Relaxed crystal structures

Rb2ZrI6 (Fm-3m), relaxed in r2SCAN+rVV10:
{"group": "Fm-3m", "cell": {"a": 11.493}, "sites": [["Rb", "8c", 0.25, 0.25, 0.25], ["Zr", "4a", 0, 0, 0], ["I", "24e", 0.2487, 0, 0]]}

Rb2PoI6 (Fm-3m), relaxed in r2SCAN+rVV10:
{"group": "Fm-3m", "cell": {"a": 11.698}, "sites": [["Rb", "8c", 0.25, 0.25, 0.25], ["Po", "4a", 0, 0, 0], ["I", "24e", 0.2553, 0, 0]]}

Rb2TeCl6 (Fm-3m), relaxed in r2SCAN:
{"group": "Fm-3m", "cell": {"a": 10.307}, "sites": [["Rb", "8c", 0.25, 0.25, 0.25], ["Te", "4a", 0, 0, 0], ["Cl", "24e", 0.2474, 0, 0]]}
